Relaxed point defects in SrNb2Se4 (P212121)

Each is one defect in a periodic cell, named by the atoms that it adds and removes. Nearby atoms may have rearranged, and its site needn't be the most stable one. Unless it was free, the lattice is the bulk crystal's, which may come from another functional.

One Nb vacancy (Nb31Se64Sr16, charge +1), relaxed in r2SCAN:
111
Lattice="0 0 -14.1477 12.2747 0 -7.0739 0 -15.5415 0" pbc="T T T"
Nb 11.749 -3.885 -20.342
Sr 8.859 -15.531 -18.567
Nb 8.716 -3.884 -18.576
Se 10.8 -2.243 -18.563
Se 10.818 -13.257 -18.525
Se 10.767 -10.03 -18.534
Se 10.766 -5.545 -18.547
Se 7.613 -13.32 -16.827
Nb 9.626 -11.67 -16.765
Se 7.681 -10 -16.81
Sr 5.747 -7.742 -16.781
Se 7.733 -5.526 -16.8
Nb 5.641 -3.89 -16.786
Nb 11.783 -3.883 -16.783
Se 7.691 -2.234 -16.809
Sr 11.934 -7.827 -16.732
Se 4.557 -13.304 -15.031
Se 10.541 -13.324 -15.029
Nb 6.627 -11.655 -15.044
Se 4.587 -9.995 -15.037
Se 10.649 -9.996 -15.022
Se 4.599 -5.539 -15.023
Se 10.744 -5.533 -15.032
Nb 2.542 -3.901 -15.018
Nb 8.695 -3.882 -15.02
Se 4.537 -2.243 -15.038
Se 10.7 -2.222 -15.04
Sr 6.518 -0.064 -15.043
Se 1.542 -13.327 -13.31
Se 7.603 -13.319 -13.255
Nb 3.573 -11.649 -13.268
Nb 9.598 -11.644 -13.311
Se 1.497 -9.998 -13.331
Se 7.57 -9.983 -13.268
Sr 9.571 -7.726 -13.296
Se 1.472 -5.527 -13.25
Se 7.613 -5.514 -13.261
Nb 5.616 -3.866 -13.265
Nb 11.753 -3.862 -13.272
Se 1.526 -2.231 -13.258
Se 7.673 -2.215 -13.257
Sr 3.44 -7.708 -13.236
Se 10.814 -13.258 -11.564
Nb 0.617 -11.64 -11.556
Sr 2.69 -15.536 -11.511
Sr 8.857 -15.531 -11.514
Se 4.687 -13.317 -11.547
Nb 6.663 -11.644 -11.486
Se 4.648 -9.974 -11.536
Se 10.764 -10.03 -11.541
Se 4.62 -5.532 -11.486
Se 10.748 -5.534 -11.505
Nb 2.569 -3.877 -11.493
Nb 8.708 -3.875 -11.501
Se 4.659 -2.238 -11.476
Se 10.799 -2.239 -11.479
Nb 3.607 -11.67 -9.856
Se 1.587 -13.316 -9.791
Se 1.651 -10.011 -9.83
Sr 11.886 -7.777 -9.759
Se 7.683 -13.324 -9.729
Nb 9.736 -11.668 -9.748
Se 7.735 -10.012 -9.719
Sr 5.748 -7.776 -9.695
Se 1.587 -5.528 -9.729
Se 7.723 -5.535 -9.739
Nb 5.641 -3.892 -9.707
Nb 11.776 -3.901 -9.714
Se 1.546 -2.223 -9.715
Se 7.687 -2.232 -9.723
Sr 0.373 -15.461 -7.957
Se 4.516 -13.273 -7.962
Se 10.686 -13.312 -7.953
Nb 6.631 -11.663 -7.979
Se 4.55 -10.044 -7.961
Se 10.725 -10.003 -7.963
Se 10.736 -5.561 -7.96
Se 10.674 -2.259 -7.964
Se 4.542 -2.247 -7.959
Sr 6.495 -0.044 -7.963
Se 4.593 -5.55 -7.948
Nb 2.543 -3.893 -7.944
Nb 8.68 -3.906 -7.946
Se 7.668 -13.311 -6.201
Nb 9.714 -11.651 -6.176
Se 1.514 -10.069 -6.167
Se 7.631 -10.004 -6.219
Sr 3.392 -7.746 -6.169
Sr 9.604 -7.725 -6.153
Se 1.466 -5.518 -6.183
Se 7.615 -5.536 -6.178
Nb 5.62 -3.878 -6.195
Se 1.528 -2.21 -6.195
Se 7.674 -2.224 -6.188
Se 1.578 -13.337 -6.117
Nb 3.578 -11.666 -6.091
Se 4.687 -13.31 -4.398
Nb 0.608 -11.65 -4.359
Nb 6.657 -11.638 -4.436
Se 4.627 -9.978 -4.403
Se 4.614 -5.535 -4.422
Nb 2.569 -3.877 -4.433
Se 4.662 -2.244 -4.415
Sr 2.702 0.001 -4.403
Nb 3.592 -11.664 -2.664
Se 1.59 -5.538 -2.664
Se 1.543 -2.245 -2.653
Se 1.556 -13.338 -2.613
Se 1.602 -10.004 -2.609
Nb 0.49 -11.67 -0.902
Sr 0.36 -0.076 -0.89

One Nb vacancy (Nb31Se64Sr16, charge -1), relaxed in r2SCAN:
111
Lattice="0 0 -14.1477 12.2747 0 -7.0739 0 -15.5415 0" pbc="T T T"
Nb 11.753 -3.884 -20.342
Sr 8.848 -15.501 -18.559
Se 10.812 -13.285 -18.564
Se 10.745 -10.008 -18.562
Se 10.765 -5.551 -18.553
Nb 8.717 -3.887 -18.577
Se 10.795 -2.242 -18.563
Se 7.618 -13.311 -16.831
Nb 9.664 -11.683 -16.83
Se 7.706 -10.008 -16.809
Sr 5.758 -7.781 -16.791
Se 7.731 -5.53 -16.8
Nb 5.641 -3.894 -16.788
Nb 11.782 -3.888 -16.786
Se 7.691 -2.235 -16.808
Sr 11.925 -7.88 -16.735
Se 10.476 -13.375 -15.022
Se 4.552 -13.313 -15.028
Nb 6.61 -11.654 -15.041
Se 4.585 -9.989 -15.035
Se 10.653 -10.024 -15.018
Se 4.601 -5.547 -15.023
Se 10.747 -5.542 -15.033
Nb 2.547 -3.897 -15.018
Nb 8.7 -3.884 -15.021
Se 4.547 -2.24 -15.04
Se 10.711 -2.227 -15.041
Sr 6.533 -0.033 -15.049
Se 1.528 -13.311 -13.283
Nb 9.566 -11.651 -13.333
Nb 3.576 -11.648 -13.273
Se 1.486 -10.01 -13.301
Se 7.551 -9.975 -13.269
Sr 9.571 -7.769 -13.311
Se 7.62 -5.517 -13.261
Nb 5.617 -3.866 -13.266
Nb 11.758 -3.867 -13.273
Se 1.531 -2.225 -13.252
Se 7.675 -2.212 -13.26
Se 7.573 -13.316 -13.248
Sr 3.431 -7.745 -13.233
Se 1.48 -5.525 -13.249
Se 10.828 -13.248 -11.591
Se 10.776 -10.039 -11.565
Sr 2.674 -15.484 -11.477
Sr 8.87 -15.494 -11.53
Se 4.673 -13.302 -11.524
Nb 0.568 -11.638 -11.504
Nb 6.655 -11.636 -11.487
Se 4.624 -9.982 -11.518
Se 4.616 -5.533 -11.489
Se 10.747 -5.54 -11.509
Nb 2.566 -3.875 -11.486
Nb 8.708 -3.875 -11.502
Se 4.649 -2.232 -11.478
Se 10.797 -2.238 -11.483
Nb 3.591 -11.661 -9.796
Nb 9.74 -11.666 -9.764
Sr 11.891 -7.81 -9.779
Se 1.555 -13.295 -9.738
Se 7.687 -13.322 -9.74
Se 1.612 -10.046 -9.742
Se 7.746 -10.001 -9.731
Sr 5.744 -7.805 -9.706
Se 1.581 -5.535 -9.727
Se 7.719 -5.535 -9.74
Nb 5.64 -3.888 -9.711
Nb 11.776 -3.9 -9.718
Se 1.538 -2.219 -9.707
Se 7.69 -2.226 -9.728
Se 4.546 -13.288 -7.96
Se 10.69 -13.311 -7.975
Nb 6.643 -11.659 -7.991
Se 4.579 -10.018 -7.959
Se 10.733 -10.002 -7.979
Se 4.596 -5.55 -7.952
Se 10.741 -5.563 -7.964
Nb 8.686 -3.903 -7.95
Se 10.685 -2.255 -7.966
Se 4.55 -2.244 -7.96
Sr 6.511 -0.018 -7.967
Sr 0.354 -15.394 -7.933
Nb 2.545 -3.892 -7.945
Se 7.669 -13.308 -6.206
Nb 9.722 -11.652 -6.196
Se 7.636 -10.004 -6.221
Sr 3.394 -7.785 -6.178
Sr 9.606 -7.751 -6.172
Se 1.477 -5.52 -6.183
Se 7.621 -5.536 -6.183
Nb 5.623 -3.879 -6.196
Se 1.53 -2.208 -6.196
Se 7.678 -2.222 -6.188
Se 1.583 -13.331 -6.106
Nb 3.608 -11.658 -6.145
Se 1.505 -10.061 -6.148
Sr 2.707 -15.512 -4.4
Se 4.687 -13.302 -4.413
Nb 6.653 -11.632 -4.428
Se 4.623 -9.978 -4.412
Se 4.613 -5.542 -4.425
Nb 2.569 -3.877 -4.43
Se 4.661 -2.245 -4.416
Nb 0.639 -11.644 -4.345
Nb 3.598 -11.664 -2.654
Se 1.587 -5.538 -2.661
Se 1.567 -13.341 -2.602
Se 1.617 -9.997 -2.59
Se 1.543 -2.239 -2.65
Nb 0.498 -11.668 -0.903
Sr 0.373 -0.04 -0.869

One Nb vacancy (Nb31Se64Sr16, charge -3), relaxed in r2SCAN:
111
Lattice="0 0 -14.1477 12.2747 0 -7.0739 0 -15.5415 0" pbc="T T T"
Nb 11.752 -3.884 -20.34
Se 10.827 -13.281 -18.556
Se 10.745 -10.002 -18.559
Se 10.764 -5.554 -18.551
Nb 8.716 -3.886 -18.574
Se 10.791 -2.239 -18.562
Sr 8.857 -15.463 -18.545
Se 7.611 -13.316 -16.824
Nb 9.651 -11.683 -16.814
Se 7.702 -10 -16.801
Sr 5.749 -7.805 -16.785
Se 7.726 -5.53 -16.798
Nb 5.637 -3.895 -16.788
Nb 11.781 -3.886 -16.786
Se 7.688 -2.232 -16.805
Sr 11.939 -7.929 -16.719
Se 10.493 -13.377 -15.028
Se 4.545 -13.316 -15.03
Nb 6.61 -11.659 -15.047
Se 4.579 -9.994 -15.035
Se 10.68 -10.048 -15.028
Se 4.599 -5.552 -15.017
Se 10.749 -5.545 -15.032
Nb 2.547 -3.894 -15.02
Nb 8.705 -3.882 -15.021
Se 4.553 -2.24 -15.037
Se 10.721 -2.222 -15.039
Sr 6.539 -0.007 -15.04
Se 1.524 -13.312 -13.289
Se 7.598 -13.315 -13.252
Nb 3.576 -11.651 -13.274
Nb 9.619 -11.662 -13.276
Se 1.484 -10.01 -13.33
Se 7.576 -9.996 -13.267
Sr 9.58 -7.82 -13.322
Se 1.483 -5.523 -13.251
Se 7.631 -5.521 -13.261
Nb 5.621 -3.87 -13.263
Nb 11.758 -3.869 -13.272
Se 1.53 -2.219 -13.255
Se 7.677 -2.214 -13.259
Sr 3.419 -7.773 -13.21
Sr 2.668 -15.451 -11.475
Sr 8.858 -15.466 -11.533
Se 4.685 -13.314 -11.532
Se 10.823 -13.283 -11.542
Nb 0.558 -11.622 -11.539
Nb 6.657 -11.647 -11.492
Se 4.655 -9.986 -11.537
Se 10.759 -10.013 -11.539
Se 4.615 -5.536 -11.487
Se 10.745 -5.545 -11.511
Nb 2.565 -3.873 -11.487
Nb 8.707 -3.878 -11.498
Se 4.646 -2.23 -11.478
Se 10.79 -2.237 -11.484
Se 1.693 -9.949 -9.856
Se 1.566 -13.254 -9.75
Nb 3.633 -11.651 -9.812
Nb 9.737 -11.668 -9.758
Sr 11.888 -7.84 -9.772
Se 7.683 -13.326 -9.726
Se 7.739 -10.009 -9.722
Sr 5.731 -7.837 -9.701
Se 1.575 -5.532 -9.726
Se 7.713 -5.539 -9.735
Nb 5.638 -3.889 -9.709
Nb 11.774 -3.901 -9.721
Se 1.537 -2.214 -9.708
Se 7.686 -2.224 -9.724
Sr 6.505 -15.529 -7.956
Sr 0.367 -15.329 -7.955
Se 4.534 -13.287 -7.964
Se 10.681 -13.308 -7.959
Nb 6.634 -11.662 -7.976
Se 4.572 -10.022 -7.96
Se 10.729 -10.007 -7.967
Se 10.739 -5.564 -7.962
Se 10.689 -2.254 -7.966
Se 4.554 -2.242 -7.958
Se 4.594 -5.554 -7.946
Nb 2.546 -3.889 -7.947
Nb 8.685 -3.901 -7.949
Se 7.661 -13.309 -6.19
Nb 9.712 -11.651 -6.179
Se 1.502 -10.097 -6.205
Se 7.625 -10.003 -6.206
Sr 3.376 -7.833 -6.171
Sr 9.606 -7.777 -6.166
Se 1.481 -5.521 -6.185
Se 7.625 -5.537 -6.18
Nb 5.624 -3.879 -6.193
Se 1.526 -2.204 -6.2
Se 7.679 -2.217 -6.185
Se 1.581 -13.326 -6.127
Nb 3.602 -11.654 -6.119
Sr 2.698 -15.482 -4.411
Se 4.691 -13.317 -4.402
Nb 0.576 -11.643 -4.368
Nb 6.644 -11.633 -4.411
Se 4.62 -9.972 -4.402
Se 4.609 -5.545 -4.427
Nb 2.567 -3.876 -4.431
Se 4.654 -2.242 -4.415
Nb 3.592 -11.67 -2.661
Se 1.583 -5.539 -2.662
Se 1.54 -2.235 -2.652
Se 1.546 -13.341 -2.625
Se 1.607 -10 -2.615
Nb 0.504 -11.672 -0.91
Sr 0.371 -0.01 -0.882

One Nb vacancy (Nb31Se64Sr16, charge -5), relaxed in r2SCAN:
111
Lattice="0 0 -14.1477 12.2747 0 -7.0739 0 -15.5415 0" pbc="T T T"
Nb 11.75 -3.884 -20.341
Se 10.831 -13.281 -18.563
Se 10.744 -10.011 -18.559
Se 10.761 -5.557 -18.554
Nb 8.713 -3.886 -18.58
Se 10.786 -2.237 -18.561
Sr 8.86 -15.441 -18.536
Se 7.609 -13.321 -16.823
Nb 9.651 -11.694 -16.817
Se 7.72 -9.99 -16.793
Sr 5.747 -7.822 -16.776
Se 7.72 -5.534 -16.802
Nb 5.634 -3.893 -16.79
Nb 11.778 -3.891 -16.789
Se 7.688 -2.231 -16.804
Sr 11.935 -7.957 -16.715
Sr 6.526 -15.532 -15.035
Se 10.482 -13.427 -15.024
Se 4.545 -13.303 -15.033
Nb 6.621 -11.657 -15.045
Se 10.734 -10.069 -15.017
Se 4.579 -10.002 -15.035
Se 4.595 -5.552 -15.019
Se 10.748 -5.552 -15.033
Nb 2.543 -3.889 -15.022
Nb 8.7 -3.888 -15.02
Se 4.554 -2.24 -15.035
Se 10.718 -2.231 -15.04
Se 1.528 -13.322 -13.289
Se 7.589 -13.323 -13.251
Nb 3.571 -11.65 -13.265
Nb 9.602 -11.668 -13.276
Se 1.477 -10.005 -13.324
Se 7.573 -9.985 -13.27
Sr 9.597 -7.852 -13.333
Se 1.484 -5.523 -13.253
Se 7.634 -5.532 -13.259
Nb 5.622 -3.874 -13.261
Nb 11.756 -3.873 -13.272
Se 1.528 -2.215 -13.251
Se 7.677 -2.213 -13.262
Sr 3.416 -7.788 -13.213
Sr 2.66 -15.419 -11.459
Sr 8.866 -15.441 -11.544
Se 4.693 -13.326 -11.538
Se 10.83 -13.274 -11.537
Nb 0.561 -11.629 -11.545
Nb 6.652 -11.644 -11.501
Se 4.654 -9.977 -11.54
Se 10.756 -10.025 -11.54
Se 4.612 -5.538 -11.486
Se 10.742 -5.547 -11.51
Nb 2.562 -3.874 -11.487
Nb 8.702 -3.879 -11.499
Se 4.639 -2.226 -11.481
Se 10.785 -2.238 -11.487
Nb 3.646 -11.652 -9.821
Nb 9.733 -11.67 -9.754
Se 1.699 -9.927 -9.834
Sr 11.891 -7.861 -9.788
Se 1.55 -13.258 -9.711
Se 7.681 -13.336 -9.726
Se 7.743 -9.999 -9.721
Sr 5.722 -7.861 -9.7
Se 1.571 -5.538 -9.725
Se 7.707 -5.543 -9.733
Nb 5.637 -3.886 -9.714
Nb 11.772 -3.899 -9.72
Se 1.533 -2.215 -9.708
Se 7.686 -2.215 -9.727
Sr 6.507 -15.512 -7.955
Sr 0.366 -15.342 -7.958
Se 4.537 -13.28 -7.956
Se 10.68 -13.315 -7.96
Nb 6.64 -11.662 -7.975
Se 4.574 -10.032 -7.956
Se 10.732 -10.003 -7.968
Se 10.739 -5.569 -7.965
Nb 8.686 -3.899 -7.95
Se 4.556 -2.24 -7.959
Se 10.689 -2.246 -7.966
Se 4.6 -5.551 -7.949
Nb 2.547 -3.89 -7.949
Se 1.556 -13.306 -6.166
Se 7.661 -13.311 -6.188
Nb 9.711 -11.652 -6.181
Se 1.492 -10.042 -6.19
Se 7.625 -9.997 -6.207
Sr 3.386 -7.842 -6.184
Sr 9.613 -7.796 -6.167
Se 1.486 -5.522 -6.183
Se 7.628 -5.54 -6.186
Nb 5.63 -3.875 -6.193
Se 1.524 -2.205 -6.202
Se 7.684 -2.208 -6.187
Nb 3.602 -11.646 -6.107
Sr 2.685 -15.447 -4.442
Se 4.696 -13.322 -4.402
Nb 0.587 -11.637 -4.351
Nb 6.642 -11.626 -4.403
Se 4.617 -9.956 -4.4
Se 4.609 -5.545 -4.43
Nb 2.567 -3.873 -4.43
Se 4.649 -2.234 -4.416
Nb 3.585 -11.668 -2.67
Se 1.579 -5.538 -2.663
Se 1.539 -2.226 -2.656
Se 1.551 -13.354 -2.626
Se 1.617 -9.984 -2.605
Sr 0.382 -15.539 -0.879
Nb 0.517 -11.675 -0.912

One Nb vacancy (Nb31Se64Sr16, charge -2, atomic moments summing to 0.8 μB), relaxed in r2SCAN:
111
Lattice="0 0 -14.1477 12.2747 0 -7.0739 0 -15.5415 0" pbc="T T T"
Nb 11.754 -3.883 -20.339
Nb 8.718 -3.886 -18.573
Se 10.796 -2.241 -18.559
Sr 8.865 -15.48 -18.542
Se 10.825 -13.267 -18.548
Se 10.751 -10.019 -18.547
Se 10.768 -5.553 -18.549
Se 7.596 -13.317 -16.832
Nb 9.632 -11.688 -16.792
Se 7.694 -9.999 -16.802
Sr 5.745 -7.79 -16.787
Se 7.728 -5.532 -16.798
Nb 5.64 -3.894 -16.786
Nb 11.784 -3.888 -16.783
Se 7.692 -2.234 -16.804
Sr 11.935 -7.901 -16.718
Se 10.456 -13.43 -15.031
Se 4.547 -13.315 -15.031
Nb 6.607 -11.657 -15.046
Se 4.581 -9.989 -15.036
Se 10.685 -10.047 -15.027
Se 4.6 -5.548 -15.017
Se 10.75 -5.545 -15.03
Nb 2.549 -3.894 -15.018
Nb 8.703 -3.886 -15.019
Se 4.553 -2.24 -15.036
Se 10.717 -2.229 -15.038
Sr 6.542 -0.018 -15.04
Se 1.535 -13.321 -13.298
Nb 9.605 -11.669 -13.289
Nb 3.571 -11.648 -13.279
Se 1.488 -10 -13.336
Se 7.577 -9.994 -13.271
Sr 9.587 -7.803 -13.323
Se 7.629 -5.523 -13.257
Nb 5.622 -3.869 -13.262
Nb 11.758 -3.869 -13.27
Se 1.532 -2.22 -13.253
Se 7.678 -2.216 -13.258
Se 7.586 -13.315 -13.249
Sr 3.425 -7.757 -13.214
Se 1.483 -5.522 -13.249
Sr 2.668 -15.467 -11.471
Sr 8.861 -15.482 -11.535
Se 4.674 -13.306 -11.529
Se 10.817 -13.274 -11.547
Nb 0.592 -11.625 -11.546
Nb 6.655 -11.642 -11.49
Se 4.642 -9.983 -11.531
Se 10.758 -10.026 -11.541
Se 4.618 -5.533 -11.485
Se 10.747 -5.544 -11.507
Nb 2.568 -3.873 -11.486
Nb 8.709 -3.877 -11.497
Se 4.65 -2.229 -11.477
Se 10.794 -2.237 -11.482
Nb 3.621 -11.652 -9.805
Se 1.671 -9.953 -9.842
Sr 11.891 -7.826 -9.774
Se 1.555 -13.27 -9.744
Se 7.682 -13.325 -9.732
Nb 9.735 -11.669 -9.748
Se 7.74 -10.007 -9.725
Sr 5.74 -7.819 -9.706
Se 1.581 -5.533 -9.724
Se 7.718 -5.536 -9.733
Nb 5.641 -3.887 -9.708
Nb 11.777 -3.9 -9.717
Se 1.54 -2.218 -9.706
Se 7.69 -2.224 -9.724
Sr 0.36 -15.368 -7.956
Se 4.538 -13.284 -7.962
Se 10.684 -13.315 -7.959
Nb 6.639 -11.661 -7.978
Se 4.578 -10.019 -7.958
Se 10.73 -10.002 -7.968
Se 10.742 -5.564 -7.96
Se 10.69 -2.253 -7.964
Se 4.555 -2.242 -7.956
Sr 6.511 -0.002 -7.959
Se 4.599 -5.552 -7.946
Nb 2.549 -3.891 -7.944
Nb 8.688 -3.901 -7.946
Se 7.665 -13.309 -6.193
Nb 9.712 -11.65 -6.186
Se 1.495 -10.066 -6.204
Se 7.63 -10 -6.212
Sr 3.375 -7.808 -6.176
Sr 9.614 -7.767 -6.158
Se 1.479 -5.519 -6.182
Se 7.627 -5.537 -6.179
Nb 5.627 -3.877 -6.192
Se 1.527 -2.208 -6.199
Se 7.682 -2.217 -6.182
Se 1.565 -13.327 -6.147
Nb 3.586 -11.654 -6.132
Sr 2.693 -15.491 -4.423
Se 4.679 -13.303 -4.412
Nb 0.591 -11.646 -4.374
Nb 6.645 -11.63 -4.426
Se 4.613 -9.973 -4.408
Se 4.611 -5.542 -4.426
Nb 2.569 -3.876 -4.43
Se 4.658 -2.241 -4.413
Nb 3.591 -11.665 -2.656
Se 1.587 -5.538 -2.66
Se 1.544 -2.236 -2.652
Se 1.553 -13.339 -2.627
Se 1.605 -10 -2.619
Nb 0.498 -11.672 -0.91
Sr 0.378 -0.025 -0.886

One Se vacancy (Nb32Se63Sr16, charge -2), relaxed in r2SCAN:
111
Lattice="0 0 -14.1477 12.2747 0 -7.0739 0 -15.5415 0" pbc="T T T"
Nb 11.76 -3.892 -20.345
Sr 8.755 -15.502 -18.751
Se 10.8 -13.331 -18.576
Se 10.794 -10.012 -18.558
Se 10.764 -5.543 -18.552
Nb 8.698 -3.892 -18.6
Se 10.773 -2.239 -18.575
Se 7.682 -13.345 -16.846
Nb 9.739 -11.688 -16.817
Se 7.731 -10.046 -16.792
Sr 5.753 -7.849 -16.823
Sr 11.928 -7.816 -16.769
Se 7.718 -5.546 -16.814
Nb 5.642 -3.899 -16.792
Nb 11.776 -3.883 -16.787
Se 7.691 -2.237 -16.83
Nb 6.647 -11.71 -15.05
Se 4.574 -13.361 -15.023
Se 10.68 -13.321 -15.025
Se 4.593 -10.072 -15.032
Se 10.729 -10.019 -15.032
Se 4.611 -5.568 -15.034
Se 10.739 -5.55 -15.028
Nb 2.561 -3.909 -15.021
Nb 8.676 -3.901 -15.024
Se 10.668 -2.252 -15.038
Se 4.561 -2.246 -15.041
Sr 6.581 -0.039 -15.038
Se 1.536 -13.347 -13.264
Nb 9.711 -11.672 -13.255
Se 1.532 -10.067 -13.252
Se 7.619 -10.038 -13.28
Se 1.497 -5.547 -13.254
Se 7.619 -5.533 -13.251
Nb 5.62 -3.88 -13.27
Nb 11.753 -3.868 -13.267
Se 1.532 -2.233 -13.272
Se 7.66 -13.327 -13.223
Nb 3.601 -11.713 -13.214
Sr 3.485 -7.799 -13.241
Sr 9.573 -7.772 -13.247
Se 7.676 -2.223 -13.241
Sr 2.686 -15.511 -11.548
Se 10.799 -13.332 -11.503
Nb 0.553 -11.695 -11.464
Se 10.796 -10.017 -11.518
Se 4.612 -5.542 -11.495
Se 10.756 -5.546 -11.498
Nb 2.573 -3.878 -11.503
Nb 8.7 -3.883 -11.479
Se 4.658 -2.236 -11.487
Se 10.775 -2.231 -11.478
Nb 6.708 -11.631 -11.427
Se 4.596 -10.031 -11.435
Sr 8.752 -15.505 -11.345
Se 4.702 -13.341 -11.308
Se 7.838 -9.899 -9.789
Se 1.594 -13.381 -9.66
Nb 9.758 -11.654 -9.741
Se 1.624 -10.037 -9.714
Sr 5.762 -7.818 -9.732
Sr 11.928 -7.833 -9.741
Se 1.592 -5.515 -9.72
Se 7.713 -5.549 -9.736
Nb 5.641 -3.889 -9.714
Nb 11.778 -3.898 -9.72
Se 1.553 -2.214 -9.736
Se 7.663 -2.247 -9.681
Se 7.669 -13.276 -9.644
Nb 3.595 -11.677 -9.53
Sr 5.322 -14.509 -7.994
Nb 0.504 -11.687 -7.972
Nb 6.757 -11.467 -7.998
Se 10.754 -5.567 -7.973
Se 4.596 -5.539 -7.963
Nb 2.574 -3.86 -7.95
Se 10.675 -2.263 -7.963
Se 4.614 -2.19 -7.963
Sr 0.332 -0.042 -7.962
Se 10.702 -13.301 -7.948
Se 10.783 -10.006 -7.948
Se 4.655 -9.937 -7.938
Nb 8.68 -3.922 -7.95
Nb 3.553 -11.651 -6.358
Se 1.567 -13.367 -6.251
Se 7.631 -13.26 -6.289
Nb 9.724 -11.641 -6.176
Se 1.501 -10.027 -6.205
Sr 3.447 -7.756 -6.191
Sr 9.654 -7.735 -6.174
Se 7.613 -5.561 -6.19
Se 1.49 -5.509 -6.199
Nb 5.622 -3.882 -6.202
Se 1.538 -2.206 -6.183
Se 7.647 -2.245 -6.238
Se 7.691 -9.926 -6.141
Se 4.682 -13.34 -4.607
Nb 6.684 -11.644 -4.464
Se 4.595 -10.028 -4.47
Sr 2.68 -15.517 -4.385
Nb 0.55 -11.693 -4.436
Se 4.613 -5.547 -4.421
Nb 2.574 -3.878 -4.43
Se 4.661 -2.241 -4.419
Se 1.548 -13.357 -2.652
Nb 3.618 -11.728 -2.701
Se 1.63 -10.064 -2.66
Se 1.59 -5.54 -2.666
Se 1.549 -2.242 -2.645
Nb 0.529 -11.69 -0.893
Sr 0.353 -0.038 -0.889

One Se vacancy (Nb32Se63Sr16, charge -1, atomic moments summing to 0.8 μB), relaxed in r2SCAN:
111
Lattice="0 0 -14.1477 12.2747 0 -7.0739 0 -15.5415 0" pbc="T T T"
Nb 11.756 -3.89 -20.347
Sr 8.769 -15.521 -18.728
Se 10.8 -13.325 -18.577
Se 10.788 -10.011 -18.558
Se 10.76 -5.54 -18.555
Nb 8.698 -3.885 -18.602
Se 10.779 -2.238 -18.575
Se 7.684 -13.346 -16.836
Nb 9.741 -11.687 -16.817
Se 7.728 -10.051 -16.787
Sr 5.763 -7.829 -16.817
Sr 11.928 -7.804 -16.776
Se 7.723 -5.539 -16.815
Nb 5.644 -3.894 -16.792
Nb 11.777 -3.882 -16.788
Se 7.693 -2.235 -16.828
Se 4.571 -13.36 -15.022
Se 10.696 -13.317 -15.026
Nb 6.646 -11.71 -15.045
Se 4.593 -10.068 -15.033
Se 10.742 -10.023 -15.032
Se 4.614 -5.563 -15.034
Se 10.74 -5.547 -15.029
Nb 2.56 -3.91 -15.022
Nb 8.681 -3.897 -15.024
Se 4.558 -2.245 -15.041
Se 10.674 -2.247 -15.038
Sr 6.574 -0.048 -15.038
Se 1.529 -13.344 -13.266
Nb 9.716 -11.673 -13.254
Se 1.523 -10.061 -13.256
Se 7.622 -10.041 -13.281
Sr 3.47 -7.778 -13.257
Sr 9.575 -7.763 -13.252
Se 1.49 -5.544 -13.254
Se 7.621 -5.528 -13.252
Nb 5.621 -3.877 -13.27
Nb 11.754 -3.867 -13.268
Se 1.53 -2.236 -13.275
Se 7.666 -13.332 -13.229
Nb 3.592 -11.708 -13.224
Se 7.678 -2.222 -13.242
Sr 2.676 -15.527 -11.557
Se 10.8 -13.328 -11.503
Nb 0.553 -11.689 -11.467
Se 4.593 -10.027 -11.456
Se 10.791 -10.016 -11.517
Se 4.613 -5.541 -11.498
Se 10.754 -5.543 -11.499
Nb 2.573 -3.878 -11.504
Nb 8.7 -3.879 -11.479
Se 4.658 -2.235 -11.487
Se 10.781 -2.234 -11.478
Sr 8.77 -15.524 -11.361
Nb 6.674 -11.644 -11.449
Se 4.69 -13.343 -11.342
Se 7.809 -9.92 -9.786
Se 1.614 -13.364 -9.669
Se 7.663 -13.282 -9.661
Nb 9.75 -11.657 -9.742
Se 1.628 -10.037 -9.715
Sr 5.756 -7.803 -9.728
Sr 11.925 -7.819 -9.738
Se 1.592 -5.514 -9.722
Se 7.713 -5.546 -9.737
Nb 5.64 -3.887 -9.716
Nb 11.778 -3.9 -9.719
Se 1.553 -2.216 -9.737
Se 7.661 -2.241 -9.68
Nb 3.628 -11.66 -9.586
Sr 5.418 -14.626 -7.988
Nb 0.526 -11.686 -7.969
Nb 6.733 -11.491 -7.989
Se 10.767 -10.008 -7.951
Se 10.75 -5.566 -7.972
Se 4.596 -5.534 -7.963
Se 10.673 -2.264 -7.965
Se 4.607 -2.192 -7.964
Sr 0.351 -0.043 -7.963
Se 10.693 -13.301 -7.949
Se 4.644 -9.946 -7.939
Nb 2.57 -3.861 -7.95
Nb 8.678 -3.918 -7.95
Se 7.63 -13.269 -6.268
Nb 3.588 -11.643 -6.313
Se 1.586 -13.355 -6.241
Nb 9.718 -11.642 -6.177
Se 1.517 -10.03 -6.199
Sr 3.452 -7.738 -6.184
Sr 9.64 -7.729 -6.175
Se 7.61 -5.555 -6.189
Se 1.488 -5.509 -6.198
Nb 5.622 -3.877 -6.201
Se 1.539 -2.206 -6.182
Se 7.646 -2.236 -6.241
Se 7.671 -9.935 -6.136
Se 4.677 -13.343 -4.577
Se 4.589 -10.026 -4.451
Sr 2.675 -15.531 -4.376
Nb 0.551 -11.69 -4.432
Nb 6.661 -11.652 -4.447
Se 4.617 -5.541 -4.419
Nb 2.576 -3.877 -4.43
Se 4.662 -2.237 -4.419
Nb 3.609 -11.726 -2.691
Se 1.621 -10.062 -2.654
Se 1.593 -5.54 -2.667
Se 1.54 -13.355 -2.648
Se 1.548 -2.246 -2.643
Nb 0.518 -11.687 -0.893
Sr 0.347 -0.045 -0.89
